Relaxed structures: amorphous SiO2/HfO2 with an oxide layer of 75% U and 25% Nd

Each slab has the added oxide between SiO2 below and HfO2 above. Learned potentials melted, quenched and relaxed it. DFT then relaxed only its middle, for up to 12 steps.

A slab (Hf24Nd2O117Si24U6), relaxed in r2SCAN:
173
Lattice="10.5 0 0 0 10.5 0 0 0 30" pbc="T T F"
O 8.393 4.509 5.028
O 8.244 7.063 5.018
O 7.973 9.884 5.102
O 0.347 5.81 5.239
O 7.394 2.097 5.37
O 5.726 4.216 5.503
O 3.001 4.612 5.532
Si 9.213 5.822 5.554
O 9.852 1.128 5.706
Si 7.237 3.66 5.806
Si 8.248 0.815 5.878
O 0.649 3.451 5.949
Si 8.273 8.459 5.859
Si 1.443 4.853 6.042
O 4.195 2.248 6.139
Si 4.308 3.884 6.226
O 9.821 8.393 6.296
Si 0.405 1.994 6.586
O 1.873 1.411 6.837
O 1.326 9.439 7.106
Si 3.43 1.327 7.226
O 9.158 5.789 7.181
O 7.431 8.527 7.274
O 3.8 10.243 7.331
O 7.784 0.582 7.432
O 7.485 3.846 7.419
O 1.698 5.361 7.573
Si 0.031 8.687 7.699
O 4.382 4.26 7.83
O 3.086 7.684 7.893
O 10.147 2.132 7.981
Si 2.68 9.255 7.954
Si 8.338 4.94 8.277
Si 7.905 9.722 8.313
Si 1.965 6.646 8.512
O 0.535 7.417 8.569
O 9.495 9.501 8.643
O 3.798 1.893 8.698
Si 4.659 3.228 9.067
O 7.359 5.848 9.191
O 9.312 4.143 9.329
O 6.083 2.565 9.389
Si 9.691 2.558 9.441
O 2.463 9.701 9.519
O 6.936 9.928 9.57
O 2.423 6.091 9.945
O 8.447 1.714 10.013
O 4.296 4.148 10.347
O 0.401 2.142 10.411
Si 7.388 6.841 10.473
O 6.099 7.802 10.523
Si 6.992 2.057 10.62
O 8.792 7.592 10.697
Si 3.053 4.988 10.924
Si 6.194 9.44 10.964
Si 3.004 10.143 10.989
O 2.799 1.267 11.237
O 4.555 9.714 11.163
O 1.99 3.867 11.347
Si 1.586 2.317 11.457
O 6.404 0.872 11.567
O 7.14 3.365 11.552
O 7.335 5.992 11.931
O 1.979 9.501 12.091
O 3.47 5.803 12.269
O 7.202 9.221 12.304
Si 7.563 4.511 12.547
O 9.146 4.423 12.941
Nd 9.021 7.729 12.874
O 1.019 2.124 12.983
O 8.567 1.476 13.371
Si 1.603 9.165 13.649
O 1.624 7.52 13.664
U 7.103 0.435 13.845
O 6.598 4.433 13.829
O 1.16 4.713 13.995
O 0.018 9.428 14.091
U 2.916 5.917 14.208
U 10.292 3.193 14.284
O 3.932 3.952 14.311
O 5.607 2.044 14.459
O 4.946 6.811 14.509
O 5.655 9.971 14.457
Si 5.487 3.655 14.665
O 8.081 8.868 14.709
O 2.524 9.947 14.668
Nd 3.381 1.38 15.259
O 8.873 3.722 15.477
O 7.668 6.37 15.473
O 0.91 2.132 15.652
U 6.076 7.797 15.777
O 8.266 0.732 15.886
Hf 9.523 9.52 15.944
O 2.705 6.458 15.975
O 5.727 3.993 16.24
O 0.967 4.755 16.624
O 4.49 8.718 16.605
O 3.133 3.077 16.889
O 0.051 8.153 17.037
O 6.943 8.92 17.03
U 7.736 4.968 17.082
O 4.666 1.006 17.29
O 9.391 5.754 17.541
O 6.29 6.226 17.51
Hf 1.205 2.885 17.687
O 9.708 2.888 17.77
U 1.134 6.229 17.844
Hf 8.358 1.483 17.851
Hf 4.829 2.879 17.908
O 9.648 10.39 17.878
O 6.954 3.03 18.154
Hf 5.175 9.703 18.233
O 1.774 1.201 18.622
O 2.921 6.705 18.73
O 6.801 0.275 18.816
O 1.402 4.36 19.124
O 5.355 7.924 19.15
O 8.311 7.975 19.088
Hf 9.993 8.886 19.204
O 0.49 7.128 19.444
O 7.689 5.136 19.485
O 3.932 3.229 19.608
O 3.748 9.732 19.768
O 8.659 1.816 19.94
Hf 6.93 6.958 20.003
Hf 2.37 0.615 20.339
Hf 3.784 7.48 20.395
Hf 7.769 3.463 20.569
O 1.078 9.693 20.64
Hf 7.419 0.23 20.705
Hf 2.629 4.135 20.8
O 5.139 6.075 20.828
O 9.105 9.715 20.822
O 6.216 2.32 20.858
O 1.726 2.354 21.244
O 2.261 6.129 21.305
O 6.264 9.186 21.306
O 7.468 6.665 21.917
O 9.153 3.64 22.165
O 9.832 7.666 22.174
O 4.088 4.149 22.419
O 6.719 0.768 22.528
O 6.616 4.215 22.538
O 4.155 7.619 22.544
Hf 0.013 9.679 22.494
O 4.105 0.77 22.579
O 9.426 0.872 22.557
Hf 0.664 6.238 22.745
O 1.334 4.242 22.762
Hf 5.595 2.496 22.915
Hf 5.702 6.029 22.945
Hf 0.263 2.44 23.022
O 1.406 0.583 23.087
O 1.427 8.187 23.292
Hf 5.502 9.709 23.258
Hf 8.277 7.451 23.616
O 6.301 7.978 23.747
Hf 8.188 4.143 23.94
O 9.58 5.875 23.953
Hf 8.056 0.829 24.093
Hf 2.882 4.245 24.064
O 9.016 9.35 24.055
Hf 2.981 0.965 24.226
Hf 3.122 7.592 24.202
O 6.949 2.582 24.423
O 7.15 5.817 24.442
O 4.229 2.566 24.455
O 4.307 5.857 24.464
O 1.852 6 24.506
O 9.425 2.499 24.575
O 1.751 2.575 24.627
O 3.683 9.547 24.65
O 6.439 10.386 24.833

A slab (Hf24Nd2O117Si24U6), relaxed in r2SCAN:
173
Lattice="10.5 0 0 0 10.5 0 0 0 30" pbc="T T F"
O 4.413 2.258 5.105
O 3.94 5.146 5.155
O 2.058 3.404 5.294
O 4.41 7.723 5.409
O 5.436 10.142 5.496
O 2.868 0.084 5.566
Si 3.628 3.621 5.639
O 1.858 6.798 5.564
O 9.622 7.086 5.613
O 0.536 1.276 5.803
O 7.02 7.79 5.771
Si 4.308 0.776 5.854
Si 3.434 6.524 5.891
O 0.703 9.109 5.984
O 10.113 3.799 6.135
Si 5.616 8.594 6.06
Si 0.883 2.815 6.223
O 7.891 5.193 6.244
Si 0.564 7.515 6.241
Si 1.424 10.497 6.302
Si 8.194 6.815 6.365
Si 8.693 3.921 6.908
O 8.135 2.381 6.956
O 3.928 3.719 7.228
O 4.317 1.161 7.445
O 3.536 6.479 7.501
O 1.507 2.741 7.739
O 5.439 8.671 7.677
O 0.491 7.145 7.837
O 1.609 0.13 7.924
O 8.406 7.182 7.945
O 6.822 0.281 7.973
Si 7.302 1.797 8.24
Si 4.563 2.6 8.182
O 6.127 2.892 8.28
O 8.848 4.271 8.469
Si 1.221 1.483 8.726
Si 6.03 9.64 8.827
Si 9.74 7.282 8.884
Si 3.337 6.214 9.114
O 10.24 1.201 9.336
O 7.885 1.85 9.735
O 4.229 2.658 9.738
O 2.79 4.78 9.693
O 2.28 7.287 9.683
O 10.35 8.579 9.693
O 4.882 10.405 9.701
O 4.824 6.496 9.757
O 6.644 8.575 9.908
Si 8.971 4.665 10.007
O 9.702 6.114 10.015
O 1.863 2.157 10.1
O 2.329 9.788 10.218
Si 1.381 8.467 10.305
Si 9.313 1.879 10.509
Si 2.952 3.323 10.455
O 9.76 3.457 10.737
O 7.506 4.817 10.674
Si 5.581 7.578 10.695
Si 3.822 9.927 10.832
O 4.428 8.501 11.371
O 9.053 1.209 11.94
O 6.423 6.88 11.872
O 1.19 8.203 11.861
O 3.758 0.355 12.131
O 3.199 3.456 12.058
Si 7.013 5.391 12.095
O 5.849 4.458 12.737
O 8.219 5.375 13.165
O 5.396 1.848 13.42
Si 1.16 8.492 13.42
Nd 7.644 0.912 13.615
O 0.105 9.728 13.722
U 4.435 3.414 13.85
O 2.572 9.048 14.027
Hf 3.841 0.048 14.06
O 0.732 7.124 14.096
O 3.398 4.806 14.479
O 5.689 9.992 14.666
O 3.161 1.792 14.881
O 7.521 2.833 15.002
Hf 8.01 4.851 15.038
Si 10.292 10.206 15.236
Nd 1.274 5.423 15.254
O 8.706 10.426 15.383
O 6.168 5.691 15.52
O 9.852 4.204 15.642
O 0.694 0.924 15.769
O 8.916 6.694 15.761
O 0.267 8.895 16.166
O 5.254 2.909 16.338
O 3.564 10.062 16.346
Hf 5.574 9.529 16.613
O 2.526 6.973 16.664
O 7.009 8.12 16.68
Hf 2.262 1.586 16.763
O 1.716 3.491 16.799
U 6.947 2.507 17.127
O 7.489 4.495 17.226
U 9.134 7.872 17.214
O 9.086 2.339 17.432
Hf 6.169 6.33 17.363
U 2.218 8.623 17.443
O 0.021 5.79 17.483
O 6.188 0.571 17.575
U 10.339 3.914 17.864
O 4.771 8.047 17.874
O 1.533 10.287 18.04
O 9.014 9.439 18.247
O 3.634 1.438 18.367
O 7.84 6.702 18.646
O 0.534 7.838 18.562
O 0.895 1.984 18.768
O 5.068 5.83 19.036
O 6.077 2.836 19.078
Hf 10.02 0.512 19.296
O 8.19 1.16 19.388
O 8.848 4.218 19.631
O 0.95 4.38 19.588
O 2.73 8.42 19.654
U 4.77 1.294 19.913
Hf 4.643 7.803 20.043
O 5.089 9.79 20.007
O 3.524 3.481 20.291
Hf 8.106 5.92 20.477
Hf 8.002 2.671 20.621
Hf 1.58 2.794 20.564
Hf 0.944 7.983 20.555
O 0.04 9.646 20.598
Hf 4.824 4.846 20.774
O 2.916 1.202 21.04
O 10.079 1.86 20.999
O 9.936 6.654 21.047
O 6.781 4.363 21.073
O 3.426 6.423 21.082
O 6.331 6.842 21.051
O 6.377 1.444 21.168
O 1.279 2.777 22.727
O 4.781 2.775 22.725
O 8.281 2.774 22.725
O 1.28 8.027 22.735
O 4.779 8.025 22.73
O 8.284 8.024 22.733
O 1.282 0.25 22.924
O 4.782 0.249 22.922
O 8.286 0.248 22.925
O 1.282 5.502 22.927
O 4.781 5.501 22.926
O 8.284 5.499 22.925
Hf 3.032 1.364 23.21
Hf 6.535 1.362 23.209
Hf 10.033 1.364 23.212
Hf 3.031 6.616 23.218
Hf 6.533 6.613 23.216
Hf 10.032 6.615 23.219
Hf 1.281 4.028 24.313
Hf 4.781 4.025 24.311
Hf 8.282 4.025 24.311
Hf 1.282 9.28 24.317
Hf 4.783 9.278 24.314
Hf 8.284 9.277 24.316
O 3.034 2.733 24.681
O 6.532 2.733 24.679
O 10.029 2.732 24.684
O 3.031 5.174 24.741
O 6.532 5.174 24.739
O 10.032 5.173 24.741
O 3.037 7.984 24.69
O 6.53 7.985 24.684
O 10.03 7.982 24.693
O 3.031 10.426 24.737
O 6.534 10.426 24.736
O 10.034 10.424 24.741

A slab (Hf24Nd2O117Si24U6), relaxed in r2SCAN:
173
Lattice="10.5 0 0 0 10.5 0 0 0 31" pbc="T T F"
O 0.461 9.756 5.466
O 0.655 1.933 5.571
O 9.621 7.134 5.661
O 3.019 0.403 5.899
O 9.746 4.379 5.965
Si 1.363 0.512 6.075
O 8.379 9.39 6.149
Si 9.87 8.713 6.159
Si 10.28 2.947 6.556
Si 9.252 5.818 6.609
O 5.738 10.232 6.578
O 7.651 5.815 7.014
O 3.642 8.702 7.017
Si 4.124 10.233 6.956
O 8.962 2.128 7.094
O 4.944 6.432 7.092
Si 7.14 9.61 7.206
O 2.16 6.698 7.555
O 0.056 8.493 7.612
O 1.25 0.537 7.691
Si 3.674 7.267 7.727
Si 6.43 6.566 7.807
O 0.745 3.134 7.871
O 6.796 8.162 7.87
O 10.139 5.967 7.965
Si 0.728 7.141 8.208
O 7.773 0.113 8.32
O 4.055 0.388 8.449
Si 8.644 1.46 8.546
Si 0.999 1.764 8.728
O 6.143 5.999 9.328
O 3.961 7.389 9.322
O 10.06 1.332 9.366
O 7.743 2.481 9.427
O 2.301 1.925 9.67
O 1.048 7.169 9.77
Si 3.285 0.63 9.869
Si 4.926 6.525 10.301
O 2.259 10.044 10.528
O 10.236 4.97 10.784
O 4.145 5.245 10.938
O 4.399 0.74 11.028
Si 7.686 2.455 11.035
Si 0.531 6.34 11.044
O 8.392 1.033 11.488
O 6.157 2.466 11.55
O 5.222 7.543 11.56
O 10.018 7.421 11.692
O 8.302 3.698 11.791
O 1.775 5.843 11.949
Si 2.064 9.8 12.135
Si 5.372 1.235 12.195
Si 9.795 4.185 12.162
Si 3.212 5.221 12.283
O 2.815 8.405 12.43
O 0.448 9.747 12.499
O 0.238 2.961 12.552
O 6.387 0.075 12.731
Si 8.01 0.21 12.819
O 3.193 3.745 12.943
Si 4.217 7.72 12.855
Si 9.989 8.472 12.883
O 8.465 9.133 12.969
O 2.544 0.405 13.192
O 9.682 5.258 13.371
O 3.871 6.23 13.37
O 4.707 1.68 13.604
O 8.654 0.994 14.086
Nd 0.735 1.568 14.129
O 6.714 6.481 14.058
O 4.836 8.596 14.07
Si 4.021 3.067 14.165
O 10.389 7.795 14.254
O 5.245 3.959 14.672
U 6.825 8.026 14.969
O 1.126 5.052 15.23
O 3.008 2.488 15.313
O 8.158 4.409 15.32
U 10.032 5.908 15.358
Nd 3.829 10.45 15.357
O 6.709 9.821 15.605
O 1.639 9.895 15.777
O 9.498 9.711 15.948
O 8.484 6.946 15.96
O 10.205 2.075 16.202
U 6.542 4.617 16.232
U 8.402 0.855 16.317
O 7.138 2.189 16.312
O 5.917 7.081 16.595
Si 0.472 9.181 16.625
O 0.609 7.553 16.825
O 4.79 1.34 17.015
O 3.231 6.842 17.046
O 4.923 4.438 17.256
Hf 3.521 2.883 17.516
O 10.191 5.053 17.527
O 4.491 9.454 17.471
O 2.005 4.192 17.924
O 7.57 4.542 17.924
O 2.003 1.582 17.963
Hf 0.381 2.832 18.07
O 0.214 9.877 18.074
Hf 1.478 6.205 18.177
O 7.476 10.274 18.175
O 8.963 1.81 18.333
U 4.386 7.614 18.331
Hf 5.256 0.512 18.773
O 2.364 8.332 18.978
O 4.375 2.433 19.262
Hf 8.837 5.307 19.307
O 3.37 5.983 19.468
O 7.552 6.831 19.497
Hf 1.687 10.229 19.459
O 0.088 6.575 19.604
O 5.434 8.534 19.733
U 8.675 0.409 19.79
O 0.352 1.408 19.795
O 10.333 3.846 19.825
O 6.824 1.501 19.862
O 3.604 0.24 19.963
O 7.907 4.289 20.752
O 0.363 9.418 20.753
O 7.906 9.491 20.873
Hf 6.967 7.606 21.146
Hf 3.668 2.09 21.21
O 2.282 3.738 21.207
Hf 3.596 5.375 21.327
Hf 0.222 7.57 21.348
Hf 0.431 2.702 21.358
Hf 6.776 2.883 21.404
O 4.978 3.835 21.384
O 8.906 1.631 21.615
O 1.858 1.28 21.823
O 1.88 6.506 21.841
O 5.338 6.514 21.768
O 8.869 6.852 21.797
O 5.36 1.312 21.902
O 0.108 2.597 23.468
O 3.605 2.599 23.465
O 7.107 2.599 23.466
O 0.111 7.85 23.462
O 3.608 7.849 23.463
O 7.111 7.85 23.462
O 0.107 0.07 23.662
O 3.607 0.071 23.658
O 7.11 0.074 23.66
O 0.105 5.322 23.662
O 3.608 5.322 23.661
O 7.106 5.322 23.66
Hf 1.857 1.186 23.95
Hf 5.358 1.186 23.947
Hf 1.857 6.435 23.946
Hf 5.357 6.437 23.947
Hf 8.855 6.436 23.948
Hf 8.859 1.187 23.951
Hf 7.105 3.849 25.05
Hf 0.108 9.097 25.049
Hf 3.607 9.1 25.048
Hf 7.108 9.1 25.048
Hf 0.106 3.849 25.052
Hf 3.607 3.849 25.05
O 1.857 2.554 25.422
O 5.357 2.553 25.42
O 8.859 2.555 25.423
O 1.857 7.804 25.417
O 5.36 7.805 25.418
O 8.858 7.804 25.419
O 1.857 4.995 25.473
O 5.357 4.995 25.475
O 8.854 4.995 25.476
O 1.858 10.245 25.475
O 5.357 10.246 25.472
O 8.857 10.246 25.477

A slab (Hf24Nd2O117Si24U6), relaxed in r2SCAN:
173
Lattice="10.5 0 0 0 10.5 0 0 0 30" pbc="T T F"
O 3.448 8.718 5.03
O 0.634 7.739 5.184
O 6.03 9.548 5.16
O 8.596 8.468 5.518
O 4.009 0.845 5.626
Si 4.506 9.771 5.741
O 7.993 0.663 5.791
Si 2.166 7.961 5.756
O 9.42 3.087 5.91
Si 7.485 9.611 5.932
O 9.349 5.873 6.001
O 2.666 6.396 5.982
O 3.148 3.468 6.093
Si 9.773 7.464 6.074
O 10.472 0.589 6.176
Si 9.185 1.55 6.469
Si 3.411 1.947 6.689
Si 9.834 4.478 6.715
Si 2.521 4.906 6.69
O 0.948 4.583 6.864
O 1.863 9.152 6.87
Si 1.078 0.036 7.231
O 2.069 1.305 7.347
O 4.611 9.432 7.339
O 7.209 9.273 7.495
O 10.144 7.732 7.651
O 4.399 2.02 7.986
O 3.348 5.159 8.047
O 8.902 1.745 8.069
O 9.188 4.302 8.203
Si 5.838 8.989 8.293
O 0.243 10.16 8.571
O 5.655 7.423 8.682
Si 10.245 8.675 8.961
Si 9.225 2.947 9.113
Si 4.221 2.118 9.599
Si 3.123 4.815 9.616
O 5.85 9.817 9.69
O 8.853 8.838 9.772
O 3.107 3.243 9.864
O 3.232 7.626 9.949
O 0.121 2.991 9.973
Si 4.742 7.028 10.011
O 0.758 7.973 9.97
O 3.506 0.8 10.211
O 8.054 2.825 10.156
O 1.653 5.191 10.216
O 4.473 5.461 10.281
O 5.528 2.594 10.411
Si 0.663 4.139 11.006
Si 2.006 7.975 10.965
O 8.012 6.796 11.112
Si 5.838 9.313 11.233
Si 6.891 2.898 11.259
O 5.41 7.76 11.287
Si 8.542 8.319 11.265
O 9.842 4.938 11.544
O 2.331 9.425 11.618
Si 3.31 0.198 11.697
O 7.115 4.43 11.835
O 7.364 9.354 11.832
Si 8.34 5.463 11.988
O 4.847 10.234 12.106
O 1.636 7.009 12.243
O 1.5 3.551 12.278
O 9.789 8.381 12.262
O 7.04 1.839 12.418
O 2.688 1.222 12.777
Si 2.021 2.563 13.467
O 8.569 6.007 13.509
U 0.194 7.196 13.776
Nd 7.202 0.312 13.985
O 6.554 8.199 14.157
O 0.7 2.256 14.34
O 3.23 3.053 14.46
O 4.44 6.293 14.569
O 1.613 8.016 14.743
O 4.769 10.027 14.707
O 8.708 3.286 14.764
O 9.518 8.309 14.792
O 9.134 0.744 15
Si 9.836 2.158 15.227
O 5.827 1.775 15.411
O 10.111 5.491 15.421
O 6.463 4.712 15.654
U 8.308 5.111 15.699
U 4.092 4.918 15.796
U 5.681 8.324 15.824
U 4.147 1.17 15.858
O 2.45 0.487 16.106
O 2.347 5.427 16.06
O 7.196 9.669 16.302
O 7.598 7.03 16.436
Hf 8.962 8.721 16.714
O 10.144 2.684 16.779
O 4.246 3.179 17.022
Nd 1.836 8.71 16.989
O 4.721 6.782 17.076
O 4.667 9.769 17.136
O 10.386 7.253 17.169
O 10.424 9.967 17.267
O 8.825 4.719 18.294
O 3.534 1.316 18.845
U 10.022 3.131 18.842
O 8.758 8.536 18.795
O 6.018 1.384 18.946
O 8.796 1.384 18.852
O 0.776 4.934 18.93
O 3.523 4.93 18.894
O 6.021 4.874 18.923
O 3.413 8.361 18.853
O 0.815 1.433 18.989
O 6.007 8.377 19.004
Hf 4.695 3.132 19.144
Hf 10.152 6.7 19.069
Hf 4.74 6.629 19.189
O 0.827 8.446 19.156
Hf 4.772 10.131 19.227
Hf 10.053 10.221 19.3
O 8.535 6.537 20.323
Hf 7.386 1.394 20.425
Hf 2.174 4.891 20.449
Hf 7.323 4.88 20.421
Hf 7.402 8.385 20.414
Hf 2.215 1.399 20.467
O 8.574 3.237 20.489
Hf 2.249 8.372 20.561
O 3.338 3.129 20.661
O 3.357 6.641 20.733
O 3.355 10.127 20.724
O 8.538 10.15 20.693
O 0.799 3.174 20.836
O 6.033 3.138 20.878
O 0.802 6.624 20.882
O 6.06 6.621 20.904
O 6.054 10.148 20.893
O 0.82 10.219 20.937
O 1.936 1.406 22.573
O 7.186 1.396 22.574
O 1.939 4.894 22.567
O 7.188 4.898 22.57
O 1.938 8.398 22.572
O 7.189 8.392 22.573
O 4.661 1.396 22.766
O 9.909 1.401 22.764
O 4.663 4.896 22.764
O 9.912 4.898 22.76
O 4.663 8.395 22.764
O 9.914 8.401 22.766
Hf 0.529 3.15 23.054
Hf 5.778 3.147 23.056
Hf 0.53 6.647 23.051
Hf 5.781 6.645 23.057
Hf 5.777 10.145 23.057
Hf 0.527 10.151 23.056
Hf 3.193 1.397 24.155
Hf 8.443 1.398 24.157
Hf 3.194 4.895 24.152
Hf 8.446 4.896 24.154
Hf 3.194 8.394 24.154
Hf 8.444 8.396 24.155
O 7.152 3.15 24.526
O 1.901 3.153 24.529
O 1.902 6.646 24.523
O 7.153 6.647 24.53
O 7.15 10.146 24.526
O 1.9 10.153 24.526
O 4.343 3.146 24.58
O 9.593 3.148 24.579
O 4.343 6.645 24.58
O 9.594 6.646 24.576
O 4.34 10.144 24.579
O 9.591 10.149 24.582

A slab (Hf24Nd2O117Si24U6), relaxed in r2SCAN:
173
Lattice="10.5 0 0 0 10.5 0 0 0 30" pbc="T T F"
O 6.463 9.793 5.114
O 0.962 0.732 5.167
O 8.982 10.395 5.175
O 3.79 0.089 5.396
O 9.45 2.54 5.416
O 8.366 7.775 5.352
O 7.145 3.904 5.495
O 9.337 5.275 5.725
Si 7.912 9.303 5.693
Si 9.97 1.032 5.775
O 4.889 5.607 5.798
O 4.597 8.189 5.842
Si 2.286 0.317 6.032
O 4.737 3.018 6.038
Si 5.062 9.721 5.952
Si 8.681 3.822 6.063
Si 5.747 4.28 6.229
Si 9.066 6.73 6.407
Si 4.341 6.861 6.703
O 0.046 7.358 6.737
O 1.889 9.407 6.743
O 2.49 1.681 6.905
O 2.732 6.909 7.048
Si 3.699 2.698 7.228
Si 1.471 7.931 7.301
O 7.829 9.237 7.327
O 9.979 0.842 7.391
O 5.452 10.163 7.491
O 8.748 3.639 7.683
O 8.011 6.479 7.666
O 3.157 4.156 7.768
O 6.177 4.528 7.78
O 5.326 6.929 8.012
O 4.516 2.015 8.447
O 0.675 4.201 8.407
Si 6.609 5.971 8.387
Si 6.807 9.943 8.381
O 7.816 0.627 8.924
Si 9.438 0.765 8.894
O 1.135 8.051 8.894
Si 9.716 3.646 8.969
Si 2.175 4.078 9.091
O 3.671 7.806 9.463
O 9.872 2.152 9.604
O 3.314 0.049 9.727
Si 3.627 1.627 9.743
O 2.281 2.557 9.694
O 6.163 9.301 9.734
O 10.322 10.192 9.702
O 6.934 6.079 9.909
O 8.992 4.39 10.198
Si 0.502 8.79 10.179
O 2.653 5.042 10.346
U 4.173 8.905 10.727
O 9.713 7.989 10.848
O 4.376 1.958 11.133
O 1.613 9.071 11.334
O 5.106 5.412 11.488
Si 6.564 6.122 11.454
Si 8.519 3.986 11.723
Si 3.493 5.564 11.673
O 8.559 0.122 11.853
O 6.534 7.709 11.88
O 7.193 2.996 11.954
O 3.218 7.144 11.972
O 7.818 5.413 12.203
U 8.413 8.802 12.319
O 4.368 10.078 12.315
Si 4.019 1.232 12.55
O 9.763 3.365 12.495
Nd 0.189 1.317 12.644
O 2.493 1.314 12.966
O 3.193 4.855 13.124
O 10.094 9.084 13.235
Si 6.523 2.745 13.42
O 5.224 1.763 13.496
Nd 1.684 8.072 13.543
O 5.171 6.845 13.996
O 6.007 4.146 14.103
O 8.033 7.174 14.07
O 7.369 9.659 14.193
O 0.188 6.585 14.335
O 7.676 2.158 14.385
O 10.096 0.739 14.732
U 4.453 5.295 14.85
Si 9.251 6.477 14.966
U 6.523 8.187 15.32
O 4.926 9.102 15.362
Hf 8.458 0.875 15.602
O 8.746 5.076 15.575
O 2.244 9.378 15.571
O 3.039 6.915 15.769
O 4.077 3.905 16.143
O 8.975 7.615 16.201
O 5.877 6.274 16.297
O 6.59 2.424 16.717
O 7.487 9.876 16.75
Hf 8.092 3.901 16.994
O 9.194 2.177 17.089
U 2.951 8.482 17.058
O 4.793 0.59 17.334
Si 9.925 7.679 17.508
O 0.167 6.266 17.625
O 0.487 8.899 17.609
O 5.452 8.251 17.731
U 4.99 2.575 17.86
O 6.519 4.486 18.067
Hf 6.207 10.009 18.22
Hf 5.35 6.154 18.383
O 9.239 4.203 18.643
O 3.393 7.093 18.576
O 2.815 9.605 18.747
O 3.364 2.105 18.763
O 4.212 4.513 18.929
O 9.034 7.909 18.871
O 9.094 0.454 19.029
Hf 10.035 2.305 19.074
O 6.364 1.391 19.339
O 1.039 1.042 19.513
Hf 10.445 5.652 19.528
Hf 0.135 9.57 19.592
O 1.139 4.066 19.861
O 6.39 6.66 19.919
O 0.982 7.381 19.966
O 6.848 9.429 20.068
Hf 2.838 0.61 20.476
Hf 3.029 4.17 20.498
Hf 2.813 7.911 20.532
Hf 7.825 0.691 20.598
Hf 7.874 7.697 20.595
O 9.125 2.291 20.847
O 3.587 6.038 21.05
O 9.189 6.146 20.991
O 4.049 9.545 21.011
O 1.528 9.59 21.003
O 3.748 2.418 21.12
O 9.181 9.47 21.075
O 2.685 0.753 22.696
O 7.939 0.759 22.682
O 2.686 4.243 22.703
O 7.939 4.255 22.682
O 2.688 7.741 22.695
O 7.941 7.753 22.679
O 5.209 0.755 22.879
O 10.463 0.755 22.891
O 5.211 4.253 22.885
O 10.464 4.253 22.894
O 5.212 7.751 22.876
O 10.467 7.755 22.886
Hf 4.091 2.503 23.181
Hf 9.348 2.505 23.174
Hf 4.094 6.001 23.18
Hf 9.349 6.005 23.17
Hf 4.096 9.501 23.173
Hf 9.351 9.505 23.171
Hf 1.431 0.751 24.282
Hf 6.679 0.755 24.264
Hf 1.429 4.25 24.287
Hf 6.683 4.255 24.267
Hf 1.431 7.75 24.28
Hf 6.682 7.754 24.262
O 7.97 2.509 24.639
O 7.971 6.009 24.634
O 2.723 9.496 24.643
O 7.97 9.505 24.632
O 0.279 2.502 24.711
O 2.722 2.495 24.66
O 5.531 2.505 24.701
O 0.279 6.005 24.707
O 2.721 5.999 24.655
O 5.531 6.008 24.701
O 0.28 9.503 24.708
O 5.531 9.505 24.694
